Relaxed structures from a DFT study of CH3NCNCH2 adsorbed on Si-terminated CoSi2(111)

They can include metastable forms and reference structures, such as a clean host or a free molecule. Learned potentials proposed many of the starting structures, and made any amorphous part.

A slab (C3Co36H5N2Si72), relaxed in rev-vdW-DF2 with the first 54 atoms held:
118
Lattice="11.3475 0 0 -5.6737 9.8272 0 0 0 27.5" pbc="T T F"
Si 0 2.184 6
Si 3.783 2.184 6
Si 7.565 2.184 6
Si -1.891 5.46 6
Si 1.891 5.46 6
Si 5.674 5.46 6
Si -3.782 8.735 6
Si 0 8.735 6
Si 3.783 8.735 6
Co 1.891 1.092 6.772
Co 5.674 1.092 6.772
Co 9.456 1.092 6.772
Co 0 4.368 6.772
Co 3.783 4.368 6.772
Co 7.565 4.368 6.772
Co -1.891 7.643 6.772
Co 1.891 7.643 6.772
Co 5.674 7.643 6.772
Si 0 0 7.544
Si 3.783 0 7.544
Si 7.565 0 7.544
Si -1.891 3.276 7.544
Si 1.891 3.276 7.544
Si 5.674 3.276 7.544
Si -3.783 6.552 7.544
Si 0 6.552 7.544
Si 3.783 6.552 7.544
Si 1.891 1.092 9.088
Si 5.674 1.092 9.088
Si 9.456 1.092 9.088
Si 0 4.368 9.088
Si 3.783 4.368 9.088
Si 7.565 4.368 9.088
Si -1.891 7.643 9.088
Si 1.891 7.643 9.088
Si 5.674 7.643 9.088
Co 0 0 9.861
Co 3.783 0 9.861
Co 7.565 0 9.861
Co -1.891 3.276 9.861
Co 1.891 3.276 9.861
Co 5.674 3.276 9.861
Co -3.783 6.552 9.861
Co 0 6.552 9.861
Co 3.783 6.552 9.861
Si 0 2.184 10.633
Si 3.783 2.184 10.633
Si 7.565 2.184 10.633
Si -1.891 5.46 10.633
Si 1.891 5.46 10.633
Si 5.674 5.46 10.633
Si -3.782 8.735 10.633
Si 0 8.735 10.633
Si 3.783 8.735 10.633
Si 1.93 3.236 12.19
Si -1.869 3.256 12.194
Si 5.704 3.255 12.183
Si -3.755 6.539 12.188
Si 0.017 6.548 12.189
Si 3.803 6.534 12.184
Si -5.647 9.808 12.19
Si -1.859 9.809 12.196
Si 1.911 9.819 12.184
Co 0.03 2.161 12.941
Co 1.9 5.43 12.909
Co -1.869 5.452 12.937
Co 5.696 5.453 12.939
Co -3.762 8.72 12.945
Co 3.802 8.72 12.942
Co 3.824 2.154 12.961
Co 7.584 2.169 12.964
Co 0.024 8.731 12.956
Si 1.919 1.077 13.716
Si 9.472 1.077 13.694
Si 0.008 4.348 13.692
Si 3.8 4.353 13.652
Si 7.579 4.358 13.682
Si -1.868 7.64 13.716
Si 1.908 7.624 13.659
Si 5.692 7.639 13.7
Si 5.707 1.077 13.774
Si 1.867 5.415 15.205
Si -1.876 5.459 15.248
Si 5.68 5.482 15.249
Si 0.023 2.16 15.255
Si 3.841 2.16 15.289
Si 7.573 2.172 15.295
Si -3.756 8.727 15.259
Si 3.792 8.716 15.261
Si 0.038 8.759 15.289
Co 3.763 4.377 15.917
Co 1.902 7.57 15.922
Co 1.931 1.085 16.025
Co 9.469 1.076 15.981
Co -0.007 4.338 16
Co 7.564 4.381 15.963
Co -1.861 7.646 16.023
Co 5.692 7.653 16.011
Co 5.739 1.091 16.173
Si 3.788 6.532 16.627
Si 0.019 0.009 16.673
Si 1.896 3.28 16.654
Si 9.444 3.268 16.654
Si 5.619 3.366 16.687
Si 0.009 6.515 16.651
Si -3.763 6.556 16.677
Si -1.883 9.815 16.698
Si 1.957 9.704 16.757
C 6.086 1.596 18.144
N 5.588 2.86 18.367
C 1.73 9.558 18.682
H 1.115 8.669 18.913
N 6.762 0.959 19.032
H 2.7 9.45 19.191
H 5.395 4.587 19.518
C 5.812 3.575 19.616
H 6.889 3.635 19.847
H 5.31 3.054 20.442

A slab (C3Co36H5N2Si72), relaxed in rev-vdW-DF2 with the first 54 atoms held:
118
Lattice="11.3475 0 0 -5.6737 9.8272 0 0 0 27.5" pbc="T T F"
Si 0 2.184 6
Si 3.783 2.184 6
Si 7.565 2.184 6
Si -1.891 5.46 6
Si 1.891 5.46 6
Si 5.674 5.46 6
Si -3.782 8.735 6
Si 0 8.735 6
Si 3.783 8.735 6
Co 1.891 1.092 6.772
Co 5.674 1.092 6.772
Co 9.456 1.092 6.772
Co 0 4.368 6.772
Co 3.783 4.368 6.772
Co 7.565 4.368 6.772
Co -1.891 7.643 6.772
Co 1.891 7.643 6.772
Co 5.674 7.643 6.772
Si 0 0 7.544
Si 3.783 0 7.544
Si 7.565 0 7.544
Si -1.891 3.276 7.544
Si 1.891 3.276 7.544
Si 5.674 3.276 7.544
Si -3.783 6.552 7.544
Si 0 6.552 7.544
Si 3.783 6.552 7.544
Si 1.891 1.092 9.088
Si 5.674 1.092 9.088
Si 9.456 1.092 9.088
Si 0 4.368 9.088
Si 3.783 4.368 9.088
Si 7.565 4.368 9.088
Si -1.891 7.643 9.088
Si 1.891 7.643 9.088
Si 5.674 7.643 9.088
Co 0 0 9.861
Co 3.783 0 9.861
Co 7.565 0 9.861
Co -1.891 3.276 9.861
Co 1.891 3.276 9.861
Co 5.674 3.276 9.861
Co -3.783 6.552 9.861
Co 0 6.552 9.861
Co 3.783 6.552 9.861
Si 0 2.184 10.633
Si 3.783 2.184 10.633
Si 7.565 2.184 10.633
Si -1.891 5.46 10.633
Si 1.891 5.46 10.633
Si 5.674 5.46 10.633
Si -3.782 8.735 10.633
Si 0 8.735 10.633
Si 3.783 8.735 10.633
Si -1.849 3.255 12.196
Si 1.921 3.254 12.194
Si 5.696 3.253 12.191
Si 0.029 6.536 12.189
Si 3.814 6.533 12.187
Si -3.751 6.551 12.196
Si -5.644 9.815 12.184
Si -1.866 9.815 12.194
Si 1.921 9.813 12.187
Co 3.805 2.166 12.946
Co 7.591 2.171 12.931
Co -1.862 5.446 12.936
Co 1.918 5.445 12.93
Co 5.704 5.439 12.925
Co 0.027 8.721 12.931
Co 3.809 8.719 12.934
Co 0.041 2.162 12.964
Co -3.757 8.741 12.963
Si 5.696 1.078 13.711
Si 9.481 1.077 13.69
Si 0.024 4.353 13.713
Si 3.804 4.357 13.71
Si 7.588 4.356 13.706
Si -1.872 7.635 13.709
Si 1.909 7.63 13.697
Si 5.695 7.632 13.688
Si 1.921 1.086 13.774
Si 7.581 2.171 15.242
Si 5.694 5.445 15.233
Si 1.911 5.468 15.232
Si 0.031 8.718 15.236
Si 3.769 8.705 15.241
Si 0.039 2.151 15.287
Si 3.811 2.185 15.259
Si -1.873 5.445 15.251
Si -3.777 8.757 15.286
Co 5.693 1.089 16.022
Co 9.469 1.074 15.978
Co 0.015 4.352 16.019
Co 3.808 4.366 16.02
Co 7.579 4.354 16.013
Co -1.884 7.631 16.01
Co 1.892 7.627 16.01
Co 5.681 7.628 15.974
Co 1.956 1.126 16.193
Si -1.81 9.772 16.641
Si 5.695 3.281 16.697
Si 9.457 3.264 16.669
Si 1.913 3.372 16.667
Si 0.003 6.541 16.7
Si 7.564 6.536 16.663
Si 3.796 6.553 16.689
Si 1.908 9.817 16.689
Si 5.616 9.767 16.699
C 1.649 0.986 18.102
N 0.53 0.315 18.373
N 2.308 1.637 19.093
H 4.05 0.52 19.355
C 3.449 1.408 19.609
H 4.601 9.607 19.588
C -0.021 0.075 19.7
H -5.15 9.095 20.213
H 0.043 0.992 20.305
H 3.86 2.128 20.325

A slab (C3Co36H5N2Si72), relaxed in rev-vdW-DF2 with the first 54 atoms held:
118
Lattice="11.3475 0 0 -5.6737 9.8272 0 0 0 27.5" pbc="T T F"
Si 0 2.184 6
Si 3.783 2.184 6
Si 7.565 2.184 6
Si -1.891 5.46 6
Si 1.891 5.46 6
Si 5.674 5.46 6
Si -3.782 8.735 6
Si 0 8.735 6
Si 3.783 8.735 6
Co 1.891 1.092 6.772
Co 5.674 1.092 6.772
Co 9.456 1.092 6.772
Co 0 4.368 6.772
Co 3.783 4.368 6.772
Co 7.565 4.368 6.772
Co -1.891 7.643 6.772
Co 1.891 7.643 6.772
Co 5.674 7.643 6.772
Si 0 0 7.544
Si 3.783 0 7.544
Si 7.565 0 7.544
Si -1.891 3.276 7.544
Si 1.891 3.276 7.544
Si 5.674 3.276 7.544
Si -3.783 6.552 7.544
Si 0 6.552 7.544
Si 3.783 6.552 7.544
Si 1.891 1.092 9.088
Si 5.674 1.092 9.088
Si 9.456 1.092 9.088
Si 0 4.368 9.088
Si 3.783 4.368 9.088
Si 7.565 4.368 9.088
Si -1.891 7.643 9.088
Si 1.891 7.643 9.088
Si 5.674 7.643 9.088
Co 0 0 9.861
Co 3.783 0 9.861
Co 7.565 0 9.861
Co -1.891 3.276 9.861
Co 1.891 3.276 9.861
Co 5.674 3.276 9.861
Co -3.783 6.552 9.861
Co 0 6.552 9.861
Co 3.783 6.552 9.861
Si 0 2.184 10.633
Si 3.783 2.184 10.633
Si 7.565 2.184 10.633
Si -1.891 5.46 10.633
Si 1.891 5.46 10.633
Si 5.674 5.46 10.633
Si -3.782 8.735 10.633
Si 0 8.735 10.633
Si 3.783 8.735 10.633
Si -1.86 3.264 12.186
Si 1.914 3.273 12.192
Si 5.703 3.26 12.184
Si -3.751 6.537 12.19
Si 0.027 6.54 12.184
Si 3.806 6.538 12.194
Si -1.858 9.803 12.19
Si 1.916 9.804 12.191
Si 5.692 9.79 12.195
Co 0.022 2.154 12.919
Co 3.805 2.174 12.933
Co 7.599 2.172 12.923
Co -1.864 5.447 12.937
Co 5.698 5.444 12.928
Co -3.757 8.717 12.946
Co 1.914 5.466 12.961
Co 0.036 8.711 12.963
Co 3.791 8.709 12.961
Si 1.918 1.076 13.693
Si 5.694 1.081 13.677
Si 9.472 1.073 13.709
Si 0.021 4.351 13.675
Si 3.804 4.363 13.707
Si 7.582 4.358 13.7
Si -1.871 7.63 13.724
Si 5.694 7.627 13.717
Si 1.907 7.631 13.794
Si 0.017 2.139 15.218
Si 3.796 2.204 15.243
Si 7.591 2.195 15.222
Si -1.9 5.44 15.245
Si 5.695 5.442 15.234
Si 1.926 5.46 15.278
Si -3.752 8.72 15.272
Si 0.003 8.722 15.264
Si 3.772 8.7 15.285
Co 1.906 1.08 15.992
Co 5.685 1.101 15.955
Co 9.475 1.073 16.017
Co 0.013 4.304 15.953
Co 3.798 4.375 16.023
Co 7.577 4.354 16.016
Co 5.691 7.635 16.023
Co -1.885 7.63 16.089
Co 1.872 7.64 16.24
Si 7.569 0.064 16.634
Si -0.015 6.395 16.622
Si 3.78 0.075 16.745
Si 1.899 3.252 16.667
Si 5.683 3.266 16.694
Si 9.465 3.255 16.676
Si 3.842 6.534 16.699
Si 7.543 6.516 16.686
Si -5.654 9.826 16.686
C -1.234 7.974 17.87
N -0.203 7.152 18.25
C 1.183 7.672 18.306
N -1.52 9.179 18.384
H 1.807 6.947 18.843
H 1.252 8.648 18.805
H 5.546 0.574 19.415
C -0.991 9.746 19.619
H 3.896 0.52 20.096
H -0.688 8.939 20.3

A slab (C3Co36H5N2Si72), relaxed in rev-vdW-DF2 with the first 54 atoms held:
118
Lattice="11.3475 0 0 -5.6737 9.8272 0 0 0 27.5" pbc="T T F"
Si 0 2.184 6
Si 3.783 2.184 6
Si 7.565 2.184 6
Si -1.891 5.46 6
Si 1.891 5.46 6
Si 5.674 5.46 6
Si -3.782 8.735 6
Si 0 8.735 6
Si 3.783 8.735 6
Co 1.891 1.092 6.772
Co 5.674 1.092 6.772
Co 9.456 1.092 6.772
Co 0 4.368 6.772
Co 3.783 4.368 6.772
Co 7.565 4.368 6.772
Co -1.891 7.643 6.772
Co 1.891 7.643 6.772
Co 5.674 7.643 6.772
Si 0 0 7.544
Si 3.783 0 7.544
Si 7.565 0 7.544
Si -1.891 3.276 7.544
Si 1.891 3.276 7.544
Si 5.674 3.276 7.544
Si -3.783 6.552 7.544
Si 0 6.552 7.544
Si 3.783 6.552 7.544
Si 1.891 1.092 9.088
Si 5.674 1.092 9.088
Si 9.456 1.092 9.088
Si 0 4.368 9.088
Si 3.783 4.368 9.088
Si 7.565 4.368 9.088
Si -1.891 7.643 9.088
Si 1.891 7.643 9.088
Si 5.674 7.643 9.088
Co 0 0 9.861
Co 3.783 0 9.861
Co 7.565 0 9.861
Co -1.891 3.276 9.861
Co 1.891 3.276 9.861
Co 5.674 3.276 9.861
Co -3.783 6.552 9.861
Co 0 6.552 9.861
Co 3.783 6.552 9.861
Si 0 2.184 10.633
Si 3.783 2.184 10.633
Si 7.565 2.184 10.633
Si -1.891 5.46 10.633
Si 1.891 5.46 10.633
Si 5.674 5.46 10.633
Si -3.782 8.735 10.633
Si 0 8.735 10.633
Si 3.783 8.735 10.633
Si 1.896 3.244 12.17
Si -1.856 3.266 12.199
Si 5.71 3.252 12.184
Si -3.755 6.536 12.2
Si 0.01 6.534 12.175
Si 3.806 6.55 12.168
Si -5.658 9.822 12.198
Si -1.886 9.784 12.186
Si 1.922 9.811 12.188
Co 3.797 2.134 12.92
Co 7.592 2.168 12.949
Co 1.888 5.443 12.916
Co 0.016 8.718 12.927
Co 0.022 2.178 12.966
Co -1.863 5.445 12.967
Co 5.699 5.445 12.97
Co -3.788 8.723 12.95
Co 3.807 8.724 12.963
Si 3.769 4.343 13.518
Si 1.9 1.085 13.744
Si 5.699 1.071 13.682
Si 9.483 1.085 13.729
Si 7.598 4.354 13.72
Si -1.882 7.639 13.694
Si 1.899 7.621 13.659
Si 0.023 4.361 13.764
Si 5.679 7.63 13.754
Si 3.829 2.097 15.224
Si 1.966 5.443 15.21
Si 0.021 8.742 15.23
Si 0.037 2.209 15.296
Si 7.619 2.176 15.263
Si -1.825 5.459 15.295
Si 5.765 5.492 15.308
Si 3.815 8.737 15.29
Si -3.82 8.756 15.269
Co 3.91 4.295 15.71
Co 1.917 7.621 15.927
Co 5.722 1.067 15.991
Co 9.498 1.1 16.041
Co 7.645 4.373 16.036
Co -1.917 7.686 15.978
Co 1.916 1.127 16.082
Co 5.647 7.626 16.094
Co 0.098 4.387 16.156
Si 5.736 3.251 16.594
Si 3.808 0.009 16.697
Si -1.846 3.27 16.703
Si 2.09 3.328 16.714
Si -3.763 6.572 16.709
Si -0.067 6.661 16.677
Si -5.643 9.824 16.738
Si 1.922 9.796 16.667
Si 3.727 6.403 16.797
C 0.822 4.97 17.878
N 2.057 4.497 18.178
N 0.262 6.107 18.364
C 3.175 5.41 18.494
H 4.041 4.816 18.819
H 2.915 6.121 19.287
H 1.378 7.6 19.404
C 0.594 6.843 19.579
H -0.314 7.363 19.916
H 0.918 6.148 20.365
